Relaxed structures: Pmmm KAuO2(010) on P4mm BaTiO3(110)

4 cells of KAuO2(010) on 3 of BaTiO3(110), with [001] along [1-10]; the film is strained by +0.1% and −3.1% in the plane and +2.3% along its normal. The learned potential PET-MAD placed the film on the substrate, for up to three pairs of terminations. DFT then relaxed up to 6 Å on each side of the interface, with the rest of the substrate held and the rest of the film rigid, and the same atoms of each slab alone.

The interface (28 Au, 21 Ba, 28 K, 119 O and 21 Ti atoms), relaxed in r2SCAN+rVV10:
217
Lattice="0 5.6231 0 -12.1137 0 0 0 0 60.48" pbc="T T F"
O -10.14 1.396 7.278
O -6.103 1.396 7.278
O -2.065 1.396 7.278
Ba -8.078 5.618 8.299
Ba -4.04 5.618 8.299
Ba -0.002 5.618 8.299
Ti -10.055 2.592 8.542
Ti -6.017 2.592 8.542
Ti -1.979 2.592 8.542
O -8.149 2.929 8.461
O -4.111 2.929 8.461
O -0.073 2.929 8.461
O -10.158 4.353 9.785
O -6.12 4.353 9.785
O -2.082 4.353 9.785
O -10.129 1.456 9.949
O -6.091 1.456 9.949
O -2.053 1.456 9.949
Ba -12.098 2.79 11.298
Ba -8.06 2.79 11.298
Ba -4.022 2.79 11.298
Ti -10.01 5.542 11.255
Ti -5.972 5.542 11.255
Ti -1.934 5.542 11.255
O -8.167 5.612 11.252
O -4.129 5.612 11.252
O -0.091 5.612 11.252
O -10.139 1.406 12.68
O -6.101 1.406 12.68
O -2.063 1.406 12.68
O -10.139 4.217 12.68
O -6.101 4.217 12.68
O -2.063 4.217 12.68
Ba -12.101 0 14.086
Ba -8.063 0 14.086
Ba -4.025 0 14.086
Ti -10.026 2.812 14.086
O -8.161 2.812 14.086
Ti -5.989 2.812 14.086
O -4.123 2.812 14.086
Ti -1.951 2.812 14.086
O -0.085 2.812 14.086
O -10.139 1.406 15.492
O -6.101 1.406 15.492
O -2.063 1.406 15.492
O -10.139 4.217 15.492
O -6.101 4.217 15.492
O -2.063 4.217 15.492
Ti -10.026 0 16.898
O -8.161 0 16.898
Ti -5.989 0 16.898
O -4.123 0 16.898
Ti -1.951 0 16.898
O -0.085 0 16.898
Ba -12.101 2.812 16.898
Ba -8.063 2.812 16.898
Ba -4.025 2.812 16.898
O -10.139 1.406 18.303
O -6.101 1.406 18.303
O -2.063 1.406 18.303
O -10.139 4.217 18.303
O -6.101 4.217 18.303
O -2.063 4.217 18.303
Ba -12.101 0 19.709
Ba -8.063 0 19.709
Ba -4.025 0 19.709
Ti -10.026 2.812 19.709
O -8.161 2.812 19.709
Ti -5.989 2.812 19.709
O -4.123 2.812 19.709
Ti -1.951 2.812 19.709
O -0.085 2.812 19.709
O -10.149 1.455 21.098
O -6.11 1.453 21.064
O -2.067 1.451 21.1
O -2.056 4.246 21.145
O -10.143 4.245 21.166
O -6.1 4.241 21.152
O -8.158 0.038 22.485
O -4.136 0.029 22.541
Ba -12.108 2.833 22.502
Ba -8.07 2.824 22.483
Ba -4.024 2.828 22.482
Ti -1.953 5.578 22.529
O -0.109 0.035 22.57
Ti -9.967 5.572 22.564
Ti -6.001 5.557 22.555
O -10.153 1.505 23.846
O -6.052 1.548 23.753
O -2.071 1.503 23.869
O -6.146 4.408 24.027
O -2.107 4.398 24.015
O -10.127 4.38 24.054
Ti -6.081 2.632 25.157
Ti -9.989 2.663 25.207
Ti -2.007 2.672 25.254
Ba -4.038 0.051 25.449
Ba -0.009 0.068 25.403
O -8.11 2.926 25.368
O -4.171 3 25.367
O -0.118 3.029 25.356
O -6.088 1.367 26.423
Ba -8.131 5.621 26.448
O -10.219 1.548 26.562
O -2.063 1.515 26.562
K -12.068 2.667 28.27
K -5.397 2.774 28.401
O -7.367 4.533 29.083
O -10.377 4.389 29.572
Au -8.889 0.113 29.666
O -1.334 4.383 29.707
Au -5.87 0.079 29.795
O -7.359 1.422 29.756
Au -11.909 0.02 29.924
O -4.344 4.4 29.888
Au -2.827 0.062 29.998
O -10.405 1.313 30.15
O -1.286 1.322 30.174
O -4.374 1.305 30.31
K -8.859 2.961 31.456
K -11.894 2.908 31.739
K -2.796 2.928 31.659
K -5.829 2.922 31.765
O -7.37 4.45 33.339
Au -8.88 0.147 33.419
O -7.367 1.465 33.44
O -10.386 4.446 33.396
O -1.307 4.444 33.441
Au -11.905 0.138 33.476
Au -5.853 0.141 33.461
Au -2.822 0.138 33.507
O -10.391 1.46 33.51
O -1.306 1.452 33.548
O -4.34 4.444 33.472
O -4.339 1.452 33.576
K -11.91 2.965 35.261
K -8.881 2.965 35.261
K -5.853 2.965 35.261
K -2.824 2.965 35.261
Au -11.909 0.153 37.061
Au -8.881 0.153 37.061
Au -5.853 0.153 37.061
Au -2.824 0.153 37.061
O -10.396 1.477 37.061
O -7.367 1.477 37.061
O -4.339 1.477 37.061
O -1.31 1.477 37.061
O -10.395 4.453 37.061
O -7.367 4.453 37.061
O -4.338 4.453 37.061
O -1.31 4.453 37.061
K -11.91 2.965 38.861
K -8.881 2.965 38.861
K -5.853 2.965 38.861
K -2.824 2.965 38.861
Au -11.909 0.153 40.66
Au -8.881 0.153 40.66
Au -5.853 0.153 40.66
Au -2.824 0.153 40.66
O -10.396 1.477 40.66
O -7.367 1.477 40.66
O -4.339 1.477 40.66
O -1.31 1.477 40.66
O -10.395 4.453 40.66
O -7.367 4.453 40.66
O -4.338 4.453 40.66
O -1.31 4.453 40.66
K -11.91 2.965 42.46
K -8.881 2.965 42.46
K -5.853 2.965 42.46
K -2.824 2.965 42.46
Au -11.909 0.153 44.26
Au -8.881 0.153 44.26
Au -5.853 0.153 44.26
Au -2.824 0.153 44.26
O -10.396 1.477 44.259
O -7.367 1.477 44.259
O -4.339 1.477 44.259
O -1.31 1.477 44.259
O -10.395 4.453 44.259
O -7.367 4.453 44.259
O -4.338 4.453 44.259
O -1.31 4.453 44.259
K -11.91 2.965 46.059
K -8.881 2.965 46.059
K -5.853 2.965 46.059
K -2.824 2.965 46.059
Au -11.908 0.154 47.846
Au -8.879 0.154 47.846
Au -5.851 0.154 47.846
Au -2.822 0.154 47.846
O -10.395 1.473 47.85
O -4.338 1.473 47.85
O -10.393 4.458 47.849
O -7.364 4.458 47.849
O -4.336 4.458 47.849
O -1.308 4.458 47.849
O -7.367 1.473 47.85
O -1.31 1.473 47.85
K -8.875 2.966 49.605
K -2.818 2.966 49.605
K -11.905 2.966 49.734
K -5.849 2.966 49.734
Au -8.875 0.154 51.404
Au -2.818 0.154 51.404
O -10.385 1.467 51.443
O -4.329 1.467 51.443
O -10.383 4.464 51.446
O -4.327 4.464 51.446
Au -11.904 0.153 51.478
Au -5.847 0.153 51.478
O -7.367 1.467 51.457
O -1.31 1.467 51.457
O -7.368 4.463 51.462
O -1.311 4.463 51.462
K -8.888 2.962 53.025
K -2.831 2.962 53.025

The strained slab of Pmmm KAuO2(010) alone (28 Au, 28 K and 56 O atoms), relaxed in r2SCAN+rVV10:
112
Lattice="0 5.6231 0 -12.1137 0 0 0 0 38.4" pbc="T T F"
K -11.919 2.914 6.894
K -5.862 2.914 6.895
Au -8.901 0.102 8.4
Au -2.844 0.102 8.4
O -10.418 1.413 8.416
O -7.384 1.413 8.409
O -4.362 1.413 8.416
O -1.327 1.413 8.409
O -10.418 4.415 8.416
O -7.384 4.415 8.409
O -4.361 4.415 8.415
O -1.327 4.414 8.409
Au -11.93 0.102 8.452
Au -5.873 0.102 8.452
K -8.9 2.914 10.121
K -2.843 2.914 10.121
K -11.929 2.914 10.283
K -5.872 2.914 10.283
Au -11.93 0.102 12.013
Au -8.902 0.102 12.007
Au -5.873 0.102 12.013
Au -2.845 0.102 12.007
O -10.415 1.421 12.008
O -7.388 1.421 12.008
O -4.358 1.421 12.008
O -1.331 1.421 12.008
O -10.415 4.407 12.008
O -7.388 4.407 12.009
O -4.358 4.407 12.008
O -1.331 4.407 12.008
K -11.931 2.914 13.804
K -8.902 2.914 13.804
K -5.874 2.914 13.804
K -2.845 2.914 13.804
Au -11.931 0.102 15.604
Au -8.902 0.102 15.604
Au -5.874 0.102 15.604
Au -2.845 0.102 15.604
O -10.417 1.426 15.604
O -7.388 1.426 15.604
O -4.36 1.426 15.604
O -1.331 1.426 15.604
O -10.416 4.401 15.604
O -7.388 4.401 15.604
O -4.36 4.401 15.604
O -1.331 4.401 15.604
K -11.931 2.914 17.403
K -8.902 2.914 17.403
K -5.874 2.914 17.403
K -2.845 2.914 17.403
Au -11.931 0.102 19.203
Au -8.902 0.102 19.203
Au -5.874 0.102 19.203
Au -2.845 0.102 19.203
O -10.417 1.426 19.203
O -7.388 1.426 19.203
O -4.36 1.426 19.203
O -1.331 1.426 19.203
O -10.416 4.401 19.203
O -7.388 4.401 19.203
O -4.36 4.401 19.203
O -1.331 4.401 19.203
K -11.931 2.914 21.003
K -8.902 2.914 21.003
K -5.874 2.914 21.003
K -2.845 2.914 21.003
Au -11.931 0.102 22.802
Au -8.902 0.102 22.802
Au -5.874 0.102 22.802
Au -2.845 0.102 22.802
O -10.417 1.426 22.802
O -7.388 1.426 22.802
O -4.36 1.426 22.802
O -1.331 1.426 22.802
O -10.416 4.401 22.802
O -7.388 4.401 22.802
O -4.36 4.401 22.802
O -1.331 4.401 22.802
K -11.931 2.914 24.602
K -8.902 2.914 24.602
K -5.874 2.914 24.602
K -2.845 2.914 24.602
Au -11.929 0.103 26.388
Au -8.9 0.103 26.389
Au -5.872 0.103 26.388
Au -2.843 0.103 26.389
O -10.416 1.422 26.392
O -7.388 1.422 26.393
O -4.359 1.422 26.392
O -1.331 1.422 26.393
O -10.414 4.407 26.391
O -7.385 4.406 26.392
O -4.357 4.407 26.391
O -1.329 4.406 26.392
K -8.896 2.914 28.148
K -2.839 2.914 28.148
K -11.927 2.915 28.277
K -5.87 2.915 28.277
Au -8.896 0.103 29.947
Au -2.839 0.103 29.947
Au -11.925 0.102 30.021
Au -5.868 0.102 30.021
O -10.406 1.416 29.986
O -7.388 1.416 30
O -4.35 1.416 29.986
O -1.331 1.416 30
O -10.405 4.413 29.989
O -7.389 4.411 30.004
O -4.348 4.413 29.989
O -1.332 4.411 30.004
K -8.909 2.911 31.568
K -2.852 2.911 31.568
